Relaxed structures from a DFT study of N(CH3)2 adsorbed on Si-terminated TaSi2(10-12)

They can include metastable forms and reference structures, such as a clean host or a free molecule. Learned potentials proposed many of the starting structures, and made any amorphous part.

A slab (C2H6NSi60Ta27), relaxed in rev-vdW-DF2 with the first 45 atoms held:
96
Lattice="14.3049 0 0 -4.6427 10.6756 0 0 0 22.5" pbc="T T F"
Si 10.787 1.638 6
Si 6.519 2.264 6.038
Si -0.298 5.197 6
Si 9.74 5.822 6.038
Si 2.923 8.755 6
Si -1.344 9.381 6.038
Si 13.721 0.529 6.488
Si 2.636 4.087 6.488
Si 5.857 7.646 6.488
Ta 8.317 0.564 6.88
Si 4.068 1.101 6.86
Ta 11.538 4.123 6.88
Si 7.289 4.66 6.86
Ta 0.454 7.681 6.88
Si 10.509 8.218 6.86
Ta 0.257 3.004 7.31
Ta 3.478 6.563 7.31
Ta 6.698 10.121 7.31
Ta 1.67 0.107 7.74
Ta 4.891 3.665 7.74
Ta 8.112 7.224 7.74
Si 9.069 3.049 7.759
Si -2.015 6.607 7.759
Si 1.205 10.166 7.759
Si 12.182 1.921 8.132
Si 1.098 5.48 8.132
Si 4.319 9.038 8.132
Si 6.761 2.045 8.581
Si 2.493 2.671 8.62
Si 9.981 5.604 8.581
Si 5.714 6.229 8.62
Si -1.103 9.162 8.581
Si 8.935 9.788 8.62
Si 9.695 0.936 9.069
Si -1.389 4.494 9.069
Si 1.831 8.053 9.069
Si 0.042 1.508 9.442
Si 3.263 5.067 9.442
Si 6.483 8.625 9.442
Ta 4.291 0.971 9.461
Ta 7.512 4.53 9.461
Ta 10.733 8.088 9.461
Ta 10.536 3.411 9.891
Ta -0.548 6.97 9.891
Ta 2.672 10.528 9.891
Ta 11.95 0.516 10.303
Si 5.041 3.437 10.307
Ta 0.863 4.073 10.298
Si 8.266 7.003 10.305
Ta 4.081 7.632 10.303
Si -2.813 10.557 10.306
Si 8.182 2.317 10.7
Si 11.391 5.883 10.707
Si 0.314 9.443 10.698
Si 12.774 3.069 11.147
Si 5.922 6.019 11.21
Si 1.694 6.636 11.171
Si 4.915 10.198 11.182
Si 2.703 2.458 11.254
Si 9.141 9.583 11.262
Si 5.64 1.361 11.717
Si 8.881 4.923 11.737
Si -2.216 8.478 11.707
Ta 0.296 1.403 12.014
Ta 3.51 4.964 12.023
Ta 6.729 8.527 12.016
Si 10.391 1.931 12.206
Si -0.695 5.481 12.189
Si 2.534 9.027 12.207
Ta 3.317 0.23 12.385
Ta 6.515 3.81 12.391
Ta 9.757 7.356 12.371
Ta 7.898 0.875 12.824
Ta 0.039 8.015 12.833
Si 12.209 0.282 12.942
Si 1.13 3.834 12.93
Ta 11.148 4.452 12.906
Si 4.368 7.354 12.948
Si 4.148 2.664 13.241
Si 7.276 6.258 13.216
Si -3.703 9.775 13.236
Si 12.92 2.724 13.534
Si 8.737 3.221 13.582
Si 1.685 6.209 13.577
Si -2.231 6.888 13.62
Si 4.852 9.703 13.581
Si 0.992 10.415 13.614
N 9.902 3.921 14.825
H 9.072 5.872 15.069
H 10.632 1.938 15.167
C 10.405 2.852 15.732
C 9.478 5.056 15.68
H 11.32 3.203 16.233
H 10.354 5.437 16.227
H 8.709 4.729 16.401
H 9.638 2.614 16.489

A slab (C2H6NSi60Ta27), relaxed in rev-vdW-DF2 with the first 45 atoms held:
96
Lattice="14.3049 0 0 -4.6427 10.6756 0 0 0 22.5" pbc="T T F"
Si 10.787 1.638 6
Si 6.519 2.264 6.038
Si -0.298 5.197 6
Si 9.74 5.822 6.038
Si 2.923 8.755 6
Si -1.344 9.381 6.038
Si 13.721 0.529 6.488
Si 2.636 4.087 6.488
Si 5.857 7.646 6.488
Ta 8.317 0.564 6.88
Si 4.068 1.101 6.86
Ta 11.538 4.123 6.88
Si 7.289 4.66 6.86
Ta 0.454 7.681 6.88
Si 10.509 8.218 6.86
Ta 0.257 3.004 7.31
Ta 3.478 6.563 7.31
Ta 6.698 10.121 7.31
Ta 1.67 0.107 7.74
Ta 4.891 3.665 7.74
Ta 8.112 7.224 7.74
Si 9.069 3.049 7.759
Si -2.015 6.607 7.759
Si 1.205 10.166 7.759
Si 12.182 1.921 8.132
Si 1.098 5.48 8.132
Si 4.319 9.038 8.132
Si 6.761 2.045 8.581
Si 2.493 2.671 8.62
Si 9.981 5.604 8.581
Si 5.714 6.229 8.62
Si -1.103 9.162 8.581
Si 8.935 9.788 8.62
Si 9.695 0.936 9.069
Si -1.389 4.494 9.069
Si 1.831 8.053 9.069
Si 0.042 1.508 9.442
Si 3.263 5.067 9.442
Si 6.483 8.625 9.442
Ta 4.291 0.971 9.461
Ta 7.512 4.53 9.461
Ta 10.733 8.088 9.461
Ta 10.536 3.411 9.891
Ta -0.548 6.97 9.891
Ta 2.672 10.528 9.891
Ta 11.955 0.529 10.334
Si 5.04 3.437 10.307
Ta 0.862 4.07 10.299
Si 8.263 7 10.311
Ta 4.085 7.632 10.299
Si -2.816 10.557 10.31
Si 8.171 2.328 10.697
Si 11.398 5.883 10.708
Si 0.316 9.442 10.696
Si 12.795 3.142 11.172
Si 5.919 6.015 11.248
Si 1.694 6.639 11.163
Si 9.166 9.561 11.226
Si 4.917 10.202 11.182
Si 2.71 2.455 11.251
Si 5.647 1.36 11.715
Si 8.875 4.919 11.707
Si -2.21 8.479 11.701
Ta 0.297 1.404 12.023
Ta 3.507 4.965 12.021
Ta 6.722 8.509 12.03
Si 10.393 1.921 12.21
Si -0.68 5.487 12.203
Si 2.537 9.045 12.203
Ta 3.323 0.229 12.386
Ta 6.531 3.792 12.375
Ta 9.763 7.343 12.385
Ta 7.909 0.911 12.841
Ta 0.051 8.035 12.842
Si 1.155 3.826 12.92
Ta 11.122 4.473 12.898
Si 4.34 7.365 12.94
Si 12.258 0.129 12.966
Si 4.147 2.661 13.243
Si 7.368 6.214 13.232
Si -3.716 9.781 13.239
Si 12.651 2.393 13.454
Si 8.806 3.336 13.591
Si 1.722 6.242 13.563
Si -2.225 6.905 13.607
Si 4.834 9.712 13.577
Si 0.996 10.43 13.619
N 12.126 3.424 14.847
H -0.524 4.765 14.982
H 10.59 1.991 15.263
C -1.215 4.222 15.636
C 11.237 2.701 15.795
H -1.772 4.951 16.245
H 10.604 3.427 16.328
H -0.631 3.567 16.307
H 11.848 2.143 16.525
